Relaxed structures: C2/m Zn2V2O7(111) on R-3m MgCN2(11-20)

2 cells of Zn2V2O7(111) on 3 of MgCN2(11-20), with [10-1] along [4-40-1]; the film is strained by −1.5% and −2.5% in the plane and +2.3% along its normal. The learned potential PET-MAD placed the film on the substrate, for up to three pairs of terminations. DFT then relaxed up to 6 Å on each side of the interface, with the rest of the substrate held and the rest of the film rigid, and the same atoms of each slab alone.

The interface (36 C, 36 Mg, 72 N, 84 O, 24 V and 24 Zn atoms), relaxed in r2SCAN+rVV10:
276
Lattice="-7.1407 5.2188 0 -8.0518 -5.2188 0 0 0 51.2" pbc="T T F"
N -13.69 -0.654 6.63
N -8.626 -0.654 6.63
N -3.561 -0.654 6.63
C -12.654 -0.001 6.598
C -7.59 -0.001 6.598
C -2.525 -0.001 6.598
N -11.619 0.653 6.627
N -6.555 0.653 6.627
N -1.491 0.653 6.627
Mg -9.082 -2.609 6.884
Mg -11.159 2.61 6.884
Mg -6.095 2.61 6.884
Mg -15.185 0 8.155
Mg -10.121 0 8.155
Mg -5.056 0 8.155
N -7.658 -3.125 8.312
C -6.555 -2.611 8.304
N -10.517 -2.096 8.306
N -5.453 -2.096 8.306
N -9.735 2.094 8.312
N -4.67 2.094 8.312
C -8.631 2.608 8.304
C -3.567 2.608 8.304
N -7.529 3.123 8.306
Mg -9.086 -2.608 9.945
N -13.791 -0.469 9.894
N -8.726 -0.469 9.894
N -3.662 -0.469 9.894
C -12.661 0 9.896
C -7.597 0 9.896
C -2.533 0 9.896
N -11.533 0.468 9.895
N -6.468 0.468 9.895
N -1.404 0.468 9.895
Mg -11.162 2.611 9.945
Mg -6.098 2.611 9.945
N -7.697 -3.062 11.528
C -6.558 -2.609 11.528
N -10.483 -2.156 11.528
N -5.419 -2.156 11.528
Mg -10.128 0 11.528
Mg -5.064 0 11.528
Mg 0 0 11.528
N -9.773 2.156 11.528
N -4.709 2.156 11.528
C -8.635 2.609 11.528
C -3.57 2.609 11.528
N -7.496 3.062 11.528
Mg -9.09 -2.609 13.149
Mg -4.026 -2.609 13.149
N -13.799 -0.453 13.149
N -8.735 -0.453 13.149
N -3.671 -0.453 13.149
C -12.661 0 13.149
C -7.596 0 13.149
C -2.532 0 13.149
N -11.522 0.453 13.149
N -6.458 0.453 13.149
N -1.393 0.453 13.149
Mg -6.102 2.609 13.149
N -7.697 -3.062 14.771
C -6.558 -2.609 14.771
N -10.483 -2.156 14.771
N -5.419 -2.156 14.771
Mg -10.128 0 14.771
Mg -5.064 0 14.771
Mg 0 0 14.771
N -9.773 2.156 14.771
N -4.709 2.156 14.771
C -8.635 2.609 14.771
C -3.57 2.609 14.771
N -7.496 3.062 14.771
Mg -9.09 -2.609 16.392
Mg -4.026 -2.609 16.392
N -13.799 -0.453 16.392
N -8.735 -0.453 16.392
N -3.671 -0.453 16.392
C -12.661 0 16.392
C -7.596 0 16.392
C -2.532 0 16.392
N -11.522 0.453 16.392
N -6.458 0.453 16.392
N -1.393 0.453 16.392
Mg -6.102 2.609 16.392
N -7.697 -3.062 18.014
C -6.558 -2.609 18.014
N -10.483 -2.156 18.014
N -5.419 -2.156 18.014
Mg -10.128 0 18.014
Mg -5.064 0 18.014
Mg 0 0 18.014
N -9.773 2.156 18.014
N -4.709 2.156 18.014
C -8.635 2.609 18.014
C -3.57 2.609 18.014
N -7.496 3.062 18.014
Mg -9.081 -2.62 19.619
Mg -4.029 -2.595 19.629
N -8.719 -0.454 19.6
N -3.675 -0.437 19.643
C -12.667 -0.003 19.643
C -7.587 0.007 19.633
N -11.538 0.464 19.61
N -13.799 -0.466 19.675
C -2.531 -0.005 19.655
N -1.387 0.427 19.669
N -6.453 0.464 19.666
Mg -6.1 2.607 19.671
N -7.679 -3.094 21.25
C -11.608 -2.604 21.245
N -10.475 -2.155 21.179
Mg -10.127 0.018 21.195
N -9.77 2.182 21.201
C -6.554 -2.614 21.265
N -5.429 -2.136 21.28
Mg -5.049 0.012 21.288
N -4.695 2.168 21.315
C -8.629 2.615 21.277
Mg -7.136 5.198 21.306
N -7.485 3.046 21.362
Mg -9.075 -2.568 22.829
N -8.71 -0.394 22.761
N -11.557 0.488 22.793
Mg -4.017 -2.599 22.876
N -3.636 -0.458 22.909
C -12.674 0.017 22.906
C -7.563 0.009 22.857
N -13.8 -0.457 23.011
C -2.509 0.001 22.965
N -6.41 0.406 22.954
N -1.371 0.462 23.012
Mg -6.045 2.567 22.998
N -10.531 -2.04 24.192
Mg -10.126 -0.025 24.338
N -9.662 2.037 24.264
N -7.673 -2.704 24.397
C -11.594 -2.573 24.356
C -8.591 2.546 24.402
C -6.491 -2.451 24.453
Mg -7.148 5.168 24.527
N -5.283 -2.216 24.621
Mg -5.034 -0.011 24.592
N -4.637 2.11 24.566
N -7.459 3.027 24.618
O -6.592 0.811 26.011
O -3.626 0.054 26.139
O -11.101 0.29 26.078
O -7.487 -4.434 26.21
O -8.886 -1.181 26.427
Zn -12.034 1.969 26.415
Zn -4.474 1.801 26.619
V -7.308 2.339 26.609
V -7.969 -2.782 26.737
O -8.36 4.022 26.788
O -6.499 -2.073 27.201
O -5.947 3.162 27.183
O -11.268 -2.17 27.319
V -10.404 -0.784 27.266
O -3.587 -2.324 27.443
V -2.81 -0.881 27.357
Zn -14.226 -0.241 27.814
Zn -6.699 -0.196 27.751
O -8.203 1.66 27.861
O -8.771 -3.209 28.107
O -12.617 0.818 28.237
O -5.087 0.82 28.306
O -10.198 -0.292 28.906
O -2.719 -0.257 28.997
O -7.417 -0.344 29.553
Zn -9.001 1.149 29.647
O -6.955 4.942 29.565
Zn -9.513 -4.077 29.729
V -12.283 1.349 29.83
V -4.672 1.368 29.866
O -10.841 2.202 30.044
O -3.247 2.266 29.998
O -6.375 -2.731 30.26
O -5.891 2.54 30.264
O -8.456 2.753 30.698
O -8.936 -2.479 30.822
V -7.549 -1.534 30.79
Zn -3.118 -1.264 30.832
Zn -10.699 -1.242 30.842
V -7.08 3.719 30.774
O -12.323 0.075 30.964
O -4.72 0.123 31.02
O -9.102 -0.023 31.421
O -1.506 -0.023 31.421
O -6.973 -1.173 32.396
O -6.517 4.046 32.396
O -11.333 -1.404 32.784
O -3.736 -1.404 32.784
Zn -12.973 0.046 32.921
Zn -5.377 0.046 32.921
V -8.609 0.351 33.064
V -1.013 0.351 33.064
O -7.656 -3.959 33.205
O -7.201 1.26 33.205
O -9.834 1.493 33.535
O -2.238 1.493 33.535
O -12.456 1.73 33.874
O -4.859 1.73 33.874
V -11.505 -2.574 34.014
V -11.049 2.645 34.014
Zn -7.134 -2.273 34.155
Zn -6.679 2.946 34.155
O -8.769 -0.822 34.293
O -8.313 4.397 34.293
O -13.127 -1.062 34.679
O -5.531 -1.062 34.679
O -10.998 -2.211 35.655
O -10.542 3.008 35.655
O -7.762 -2.442 36.043
O -7.306 2.777 36.043
Zn -9.402 -0.992 36.18
Zn -1.805 -0.993 36.18
V -12.634 -0.687 36.323
V -5.038 -0.687 36.323
O -11.226 0.221 36.464
O -3.63 0.221 36.464
O -13.859 0.455 36.793
O -6.263 0.454 36.793
O -8.885 0.692 37.133
O -1.288 0.692 37.133
V -7.934 -3.612 37.273
V -7.478 1.607 37.273
Zn -10.704 1.907 37.414
Zn -3.108 1.907 37.414
O -5.197 -1.861 37.552
O -4.742 3.358 37.552
O -9.556 -2.1 37.938
O -9.1 3.119 37.938
O -7.427 -3.249 38.914
O -6.971 1.969 38.914
O -11.331 1.738 39.302
O -3.735 1.738 39.302
Zn -5.866 -2.016 39.514
Zn -5.41 3.203 39.514
V -9.074 -1.853 39.576
V -8.618 3.366 39.576
O -7.744 -0.846 39.807
O -7.288 4.373 39.807
O -10.464 -0.819 39.952
O -2.868 -0.819 39.952
O -12.988 -0.258 40.442
O -5.391 -0.258 40.442
V -11.455 0.478 40.444
V -3.859 0.478 40.444
O -9.306 -3.265 40.5
O -8.85 1.954 40.5
Zn -7.577 -4.36 40.768
Zn -7.122 0.859 40.768
O -6.162 -2.917 41.462
O -5.706 2.302 41.462
O -10.913 0.837 42.045
O -3.317 0.837 42.045
O -9.044 -1.423 42.33
O -8.589 3.796 42.33
Zn -10.011 -3.055 42.381
Zn -9.555 2.164 42.381
O -8.343 -4.289 42.725
O -7.888 0.93 42.725
V -5.728 -2.651 43.124
V -5.273 2.567 43.124
O -11.745 -1.935 43.194
O -4.149 -1.935 43.194
V -8.304 -0.533 43.508
V -7.849 4.686 43.508
Zn -11.326 -0.14 43.768
Zn -3.73 -0.14 43.768
O -6.847 -1.534 43.932
O -6.392 3.685 43.932
O -12.762 1.143 43.996
O -5.166 1.143 43.996
O -9.557 -0.192 44.597
O -1.961 -0.192 44.597

The strained slab of C2/m Zn2V2O7(111) alone (84 O, 24 V and 24 Zn atoms), relaxed in r2SCAN+rVV10:
132
Lattice="-7.1407 5.2188 0 -8.0518 -5.2188 0 0 0 32" pbc="T T F"
O -6.872 -3.013 6.58
O -6.415 2.207 6.582
O -10.81 0.834 7.142
O -3.213 0.835 7.141
O -9.566 -1.704 7.239
O -9.109 3.516 7.236
Zn -5.092 -3.106 7.379
Zn -4.636 2.112 7.38
V -8.117 -2.704 7.681
V -7.662 2.515 7.682
O -12.275 -1.319 7.98
O -4.677 -1.319 7.977
V -10.7 -0.589 8.025
V -3.103 -0.588 8.023
O -8.532 -4.176 8.449
O -8.079 1.043 8.448
Zn -14.022 -0.194 8.818
Zn -6.428 -0.191 8.817
O -7.382 -1.825 8.883
O -6.929 3.393 8.886
O -12.669 1.136 9.109
O -5.072 1.135 9.109
O -10.261 -0.306 9.672
O -2.663 -0.306 9.671
Zn -9.32 -4.124 10.406
Zn -8.865 1.096 10.407
O -11.05 -2.947 10.66
O -14.728 0.015 10.713
O -7.132 0.016 10.712
V -12.1 1.494 10.701
V -4.504 1.494 10.701
O -10.595 2.273 10.659
O -5.977 -2.469 11.26
O -5.522 2.748 11.261
O -8.713 -2.43 11.355
O -8.258 2.789 11.357
V -7.377 -1.433 11.585
V -6.921 3.785 11.585
Zn -10.606 -1.242 11.654
Zn -3.009 -1.242 11.654
O -12.122 0.223 11.832
O -4.526 0.222 11.832
O -9.097 -0.028 12.26
O -1.501 -0.028 12.26
O -6.968 -1.177 13.236
O -6.513 4.042 13.236
O -11.328 -1.408 13.623
O -3.732 -1.408 13.623
Zn -12.968 0.041 13.76
Zn -5.372 0.041 13.76
V -8.605 0.347 13.903
V -1.008 0.347 13.903
O -7.652 -3.964 14.044
O -7.196 1.255 14.044
O -9.83 1.488 14.373
O -2.233 1.488 14.373
O -12.451 1.725 14.713
O -4.855 1.726 14.713
V -11.5 -2.579 14.853
V -11.045 2.64 14.853
Zn -7.13 -2.278 14.994
Zn -6.674 2.941 14.994
O -8.764 -0.827 15.132
O -8.309 4.392 15.132
O -13.123 -1.066 15.518
O -5.526 -1.066 15.518
O -10.993 -2.216 16.494
O -10.538 3.003 16.494
O -7.757 -2.447 16.882
O -7.302 2.772 16.882
Zn -9.397 -0.997 17.019
Zn -1.801 -0.997 17.019
V -12.63 -0.692 17.162
V -5.034 -0.692 17.162
O -11.222 0.217 17.303
O -3.625 0.217 17.303
O -13.855 0.45 17.632
O -6.258 0.45 17.632
O -8.88 0.687 17.972
O -1.284 0.687 17.972
V -7.929 -3.617 18.112
V -7.474 1.602 18.112
Zn -10.699 1.903 18.253
Zn -3.103 1.903 18.253
O -5.193 -1.865 18.391
O -4.737 3.354 18.391
O -9.551 -2.105 18.777
O -9.096 3.114 18.777
O -7.422 -3.254 19.753
O -6.967 1.965 19.753
O -11.327 1.734 20.141
O -3.731 1.734 20.141
Zn -5.861 -2.021 20.353
V -9.07 -1.858 20.415
Zn -5.406 3.198 20.353
V -8.614 3.361 20.415
O -7.739 -0.85 20.646
O -7.284 4.368 20.646
O -10.46 -0.823 20.791
O -2.863 -0.823 20.791
O -9.301 -3.269 21.339
O -12.983 -0.262 21.281
O -5.387 -0.262 21.281
V -11.451 0.474 21.283
V -3.855 0.474 21.283
O -8.846 1.95 21.339
Zn -7.573 -4.365 21.607
Zn -7.117 0.854 21.607
O -6.157 -2.922 22.301
O -5.702 2.297 22.301
O -10.909 0.832 22.884
O -3.312 0.832 22.884
Zn -10.007 -3.06 23.22
O -9.04 -1.428 23.169
Zn -9.551 2.159 23.22
O -8.585 3.791 23.169
O -8.339 -4.293 23.564
O -7.883 0.925 23.564
V -5.724 -2.656 23.963
O -11.741 -1.94 24.033
O -4.144 -1.94 24.033
V -5.268 2.563 23.963
V -8.3 -0.538 24.346
V -7.844 4.681 24.346
Zn -11.322 -0.144 24.607
Zn -3.725 -0.144 24.607
O -6.843 -1.539 24.771
O -12.757 1.138 24.835
O -5.161 1.138 24.835
O -6.387 3.68 24.771
O -9.553 -0.197 25.436
O -1.956 -0.197 25.436

The interface (36 C, 36 Mg, 72 N, 84 O, 24 V and 24 Zn atoms), relaxed in r2SCAN+rVV10:
276
Lattice="-7.1407 5.2188 0 -8.0518 -5.2188 0 0 0 53.76" pbc="T T F"
N -13.69 -0.654 7.434
N -8.626 -0.654 7.434
N -3.561 -0.654 7.434
C -12.654 -0.001 7.403
C -7.59 -0.001 7.403
C -2.525 -0.001 7.403
N -11.619 0.653 7.431
N -6.555 0.653 7.431
N -1.491 0.653 7.431
Mg -9.082 -2.609 7.689
Mg -11.159 2.61 7.689
Mg -6.095 2.61 7.689
Mg -15.185 0 8.96
Mg -10.121 0 8.96
Mg -5.056 0 8.96
N -7.658 -3.125 9.117
C -6.555 -2.611 9.109
N -10.517 -2.096 9.111
N -5.453 -2.096 9.111
N -9.735 2.094 9.117
N -4.67 2.094 9.117
C -8.631 2.608 9.109
C -3.567 2.608 9.109
N -7.529 3.123 9.111
Mg -9.086 -2.608 10.749
N -13.791 -0.469 10.698
N -8.726 -0.469 10.698
N -3.662 -0.469 10.698
C -12.661 0 10.7
C -7.597 0 10.7
C -2.533 0 10.7
N -11.533 0.468 10.699
N -6.468 0.468 10.699
N -1.404 0.468 10.699
Mg -11.162 2.611 10.749
Mg -6.098 2.611 10.749
N -7.697 -3.062 12.333
C -6.558 -2.609 12.333
N -10.483 -2.156 12.333
N -5.419 -2.156 12.333
Mg -10.128 0 12.333
Mg -5.064 0 12.333
Mg 0 0 12.333
N -9.773 2.156 12.333
N -4.709 2.156 12.333
C -8.635 2.609 12.333
C -3.57 2.609 12.333
N -7.496 3.062 12.333
Mg -9.09 -2.609 13.954
Mg -4.026 -2.609 13.954
N -13.799 -0.453 13.954
N -8.735 -0.453 13.954
N -3.671 -0.453 13.954
C -12.661 0 13.954
C -7.596 0 13.954
C -2.532 0 13.954
N -11.522 0.453 13.954
N -6.458 0.453 13.954
N -1.393 0.453 13.954
Mg -6.102 2.609 13.954
N -7.697 -3.062 15.575
C -6.558 -2.609 15.575
N -10.483 -2.156 15.575
N -5.419 -2.156 15.575
Mg -10.128 0 15.575
Mg -5.064 0 15.575
Mg 0 0 15.575
N -9.773 2.156 15.575
N -4.709 2.156 15.575
C -8.635 2.609 15.575
C -3.57 2.609 15.575
N -7.496 3.062 15.575
Mg -9.09 -2.609 17.197
Mg -4.026 -2.609 17.197
N -13.799 -0.453 17.197
N -8.735 -0.453 17.197
N -3.671 -0.453 17.197
C -12.661 0 17.197
C -7.596 0 17.197
C -2.532 0 17.197
N -11.522 0.453 17.197
N -6.458 0.453 17.197
N -1.393 0.453 17.197
Mg -6.102 2.609 17.197
N -7.697 -3.062 18.818
C -6.558 -2.609 18.818
N -10.483 -2.156 18.818
N -5.419 -2.156 18.818
Mg -10.128 0 18.818
Mg -5.064 0 18.818
Mg 0 0 18.818
N -9.773 2.156 18.818
N -4.709 2.156 18.818
C -8.635 2.609 18.818
C -3.57 2.609 18.818
N -7.496 3.062 18.818
Mg -9.084 -2.637 20.439
Mg -4.036 -2.605 20.418
N -8.715 -0.474 20.417
C -7.588 -0.001 20.441
N -11.542 0.445 20.398
N -13.807 -0.473 20.502
N -3.68 -0.436 20.456
C -12.672 -0.016 20.451
C -2.534 -0.009 20.462
N -1.386 0.417 20.471
N -6.458 0.467 20.462
Mg -6.106 2.604 20.494
N -10.485 -2.179 21.99
N -5.465 -2.147 22.012
Mg -10.131 -0.008 21.997
N -9.776 2.158 21.965
N -7.705 -3.126 22.109
C -6.585 -2.637 22.061
Mg -5.07 -0.003 22.098
C -8.637 2.59 22.067
C -3.567 2.593 22.074
Mg -7.16 5.164 22.142
N -4.704 2.148 22.165
N -7.494 3.019 22.177
Mg -4.076 -2.618 23.604
N -8.728 -0.451 23.613
N -11.585 0.474 23.552
Mg -9.142 -2.615 23.691
C -12.686 -0.025 23.712
C -7.585 -0.025 23.679
N -3.713 -0.502 23.75
C -2.577 -0.062 23.784
N -6.438 0.389 23.751
N -1.433 0.386 23.816
N -13.794 -0.525 23.869
Mg -6.032 2.511 23.864
N -9.659 2.131 24.912
N -10.67 -1.94 24.974
Mg -10.159 0.062 25.111
C -6.638 -2.681 25.225
N -5.449 -2.361 25.242
C -8.571 2.558 25.151
C -3.545 2.564 25.229
N -7.81 -3.006 25.291
Mg -7.171 5.171 25.38
Mg -5.172 -0.178 25.459
N -4.525 1.857 25.528
N -7.425 2.952 25.465
O -6.623 0.566 26.789
O -10.666 0.657 26.977
O -7.488 -4.724 27.207
Zn -4.687 -2.998 27.176
O -9.13 -1.56 27.406
O -4.106 -1.127 27.351
O -2.306 0.981 27.41
V -7.341 2.072 27.405
Zn -4.177 1.901 27.521
O -8.582 3.64 27.626
V -8.011 -3.082 27.68
O -6.53 -2.239 27.838
O -6.05 2.904 28.027
V -2.635 -0.533 28.111
O -11.738 -1.576 28.194
V -10.357 -0.623 28.165
Zn -6.323 -0.421 28.527
Zn -13.67 -0.495 28.62
O -8.207 1.376 28.664
O -4.791 0.773 29.042
O -12.321 0.914 29.01
O -8.423 -3.323 29.234
O -9.997 -0.356 29.829
O -2.522 -0.36 29.87
O -7.08 -0.514 30.346
O -6.538 4.709 30.369
Zn -8.647 1.009 30.531
V -11.953 1.289 30.643
Zn -9.259 -4.211 30.674
V -4.33 1.212 30.656
O -10.544 2.202 30.729
O -11.003 -3.038 30.779
O -5.575 2.311 31.149
O -6.078 -2.874 31.158
O -8.145 2.644 31.541
V -7.245 -1.652 31.643
V -6.718 3.559 31.607
Zn -2.768 -1.392 31.681
Zn -10.387 -1.34 31.683
O -8.649 -2.565 31.772
O -11.954 0.012 31.792
O -4.376 -0.009 31.834
O -8.742 -0.12 32.251
O -1.146 -0.12 32.251
O -6.613 -1.269 33.227
O -6.157 3.95 33.227
O -10.973 -1.5 33.614
O -3.377 -1.5 33.614
Zn -12.613 -0.051 33.751
Zn -5.017 -0.051 33.751
V -8.249 0.255 33.894
V -0.653 0.255 33.894
O -7.297 -4.056 34.035
O -6.841 1.163 34.035
O -9.93 -3.823 34.365
O -9.474 1.396 34.365
O -12.096 1.634 34.704
O -4.5 1.634 34.704
V -11.145 -2.671 34.844
V -10.69 2.548 34.844
Zn -6.774 -2.37 34.985
Zn -6.319 2.849 34.985
O -8.409 -0.919 35.123
O -7.954 4.3 35.123
O -12.767 -1.158 35.51
O -5.171 -1.158 35.51
O -10.638 -2.308 36.485
O -10.183 2.911 36.485
O -7.402 -2.539 36.873
O -6.947 2.68 36.873
Zn -9.042 -1.089 37.01
Zn -8.587 4.13 37.01
V -12.275 -0.784 37.153
V -4.678 -0.784 37.153
O -10.866 0.125 37.294
O -3.27 0.125 37.294
O -13.5 0.358 37.623
O -5.903 0.358 37.623
O -8.525 0.595 37.963
O -0.929 0.595 37.963
V -7.574 -3.709 38.103
V -7.119 1.51 38.103
Zn -10.344 1.811 38.244
Zn -2.748 1.811 38.244
O -12.434 -1.957 38.382
O -4.838 -1.957 38.382
O -9.196 -2.197 38.768
O -8.741 3.022 38.768
O -7.067 -3.346 39.744
O -6.612 1.873 39.744
O -10.972 1.642 40.132
O -3.376 1.642 40.132
Zn -5.389 -2.234 40.32
V -8.501 -1.779 40.337
Zn -4.933 2.985 40.32
V -8.046 3.439 40.337
O -7.014 -0.922 40.554
O -6.559 4.297 40.554
O -9.514 -0.439 40.697
O -1.918 -0.439 40.697
O -12.084 -0.775 41.293
O -4.488 -0.775 41.293
V -10.929 0.402 41.319
V -3.333 0.402 41.319
Zn -7.348 -4.46 41.558
O -8.811 -2.873 41.594
Zn -6.893 0.759 41.558
O -8.356 2.346 41.594
O -5.7 -3.486 42.131
O -5.244 1.733 42.131
O -10.353 0.694 42.923
O -2.757 0.694 42.923
Zn -9.491 -3.115 43.445
Zn -9.035 2.104 43.445
O -8.068 -4.599 43.455
O -7.613 0.62 43.455
V -5.423 -3.155 43.837
V -4.967 2.064 43.837
O -11.568 -2.316 43.938
O -3.972 -2.316 43.938
Zn -10.99 -0.539 44.348
Zn -3.394 -0.539 44.348
O -6.577 -2.039 44.497
O -9.259 -1.467 44.474
O -6.121 3.179 44.497
O -8.803 3.752 44.474
V -7.705 -0.651 44.664
O -12.436 0.642 44.743
O -4.84 0.642 44.743
V -7.249 4.567 44.664
O -7.709 0.035 46.089
O -0.113 0.035 46.089

The strained slab of C2/m Zn2V2O7(111) alone (84 O, 24 V and 24 Zn atoms), relaxed in r2SCAN+rVV10:
132
Lattice="-7.1407 5.2188 0 -8.0518 -5.2188 0 0 0 33.6" pbc="T T F"
O -7.359 0.861 6.685
O -8.999 -2.271 8.067
O -14.635 0.172 8.057
O -10.259 0.335 8.088
O -2.566 0.37 8.131
V -7.338 1.627 8.069
O -5.761 2.391 8.23
O -8.501 2.995 8.194
O -6.26 -2.63 8.414
Zn -4.028 1.531 8.465
Zn -11.644 1.579 8.542
V -7.763 -3.489 8.615
O -11.561 -1.901 8.946
V -10.051 -1.127 8.913
O -3.945 -1.868 8.953
V -2.442 -1.099 8.965
Zn -13.561 -1.095 9.195
O -7.449 0.435 9.348
Zn -5.991 -1.002 9.469
O -12.359 0.381 9.932
O -4.671 0.397 9.99
O -8.047 -3.649 10.232
O -9.659 -0.853 10.581
O -2.025 -0.846 10.62
O -6.203 3.933 11.103
Zn -8.202 0.365 11.24
O -6.731 -1.192 11.29
Zn -1.031 0.61 11.535
V -11.822 0.727 11.531
O -10.517 1.761 11.5
V -4.183 0.761 11.593
O -2.8 1.738 11.573
O -6 -3.64 12.236
O -7.995 2.081 12.233
O -5.465 1.645 12.275
Zn -10.12 -1.831 12.506
V -6.571 3.031 12.456
Zn -9.676 3.268 12.47
V -7.052 -2.284 12.563
O -11.646 -0.561 12.638
O -4.019 -0.565 12.645
O -8.533 -3.103 12.756
O -8.473 -0.651 13.084
O -8.017 4.567 13.084
O -6.344 -1.801 14.06
O -5.888 3.418 14.06
O -10.704 -2.032 14.448
O -10.248 3.187 14.448
Zn -12.344 -0.582 14.585
Zn -4.748 -0.582 14.585
V -7.98 -0.277 14.728
V -7.525 4.942 14.728
O -14.168 0.632 14.869
O -6.572 0.632 14.869
O -9.205 0.865 15.198
O -1.609 0.865 15.198
O -11.827 1.102 15.538
O -4.23 1.102 15.538
V -10.42 2.017 15.678
V -2.824 2.017 15.678
Zn -6.505 -2.901 15.819
Zn -6.05 2.317 15.819
O -8.14 -1.45 15.957
O -7.684 3.768 15.957
O -12.498 -1.69 16.343
O -4.902 -1.69 16.343
O -10.369 -2.839 17.319
O -9.913 2.38 17.319
O -7.133 -3.07 17.707
O -6.677 2.149 17.707
Zn -8.773 -1.621 17.844
Zn -8.317 3.598 17.844
V -12.005 -1.315 17.987
V -4.409 -1.315 17.987
O -10.597 -0.407 18.128
O -3.001 -0.407 18.128
O -13.23 -0.174 18.457
O -5.634 -0.174 18.457
O -8.256 0.063 18.797
O -0.659 0.063 18.797
V -7.305 -4.241 18.937
V -6.849 0.978 18.937
Zn -10.075 1.279 19.077
Zn -2.478 1.279 19.077
O -4.569 -2.489 19.216
O -4.113 2.73 19.216
O -8.927 -2.728 19.602
O -8.471 2.49 19.602
O -6.798 -3.878 20.578
O -6.342 1.341 20.578
O -10.702 1.11 20.966
O -3.106 1.11 20.966
Zn -5.12 -2.766 21.154
V -8.232 -2.311 21.171
Zn -4.664 2.453 21.154
V -7.776 2.908 21.171
O -6.745 -1.454 21.388
O -6.289 3.765 21.388
O -9.245 -0.97 21.531
O -1.649 -0.97 21.531
O -11.815 -1.307 22.127
O -4.219 -1.307 22.127
V -10.66 -0.129 22.152
V -3.064 -0.13 22.152
O -8.542 -3.405 22.428
Zn -14.219 0.227 22.392
Zn -6.623 0.227 22.392
O -8.086 1.814 22.428
O -12.571 1.202 22.964
O -4.975 1.202 22.964
O -10.084 0.162 23.757
O -2.488 0.162 23.757
Zn -9.222 -3.647 24.279
O -14.94 0.088 24.288
O -7.343 0.088 24.288
Zn -8.766 1.572 24.279
V -12.294 1.532 24.67
V -4.698 1.532 24.67
O -10.843 2.371 24.772
O -3.247 2.372 24.772
Zn -10.721 -1.071 25.182
Zn -3.124 -1.071 25.182
O -6.308 -2.571 25.33
O -8.99 -1.999 25.308
O -5.852 2.648 25.33
O -8.534 3.22 25.308
V -7.435 -1.183 25.498
V -6.98 4.036 25.498
O -12.167 0.111 25.576
O -4.57 0.111 25.576
O -7.44 -0.496 26.922
O -6.985 4.723 26.922
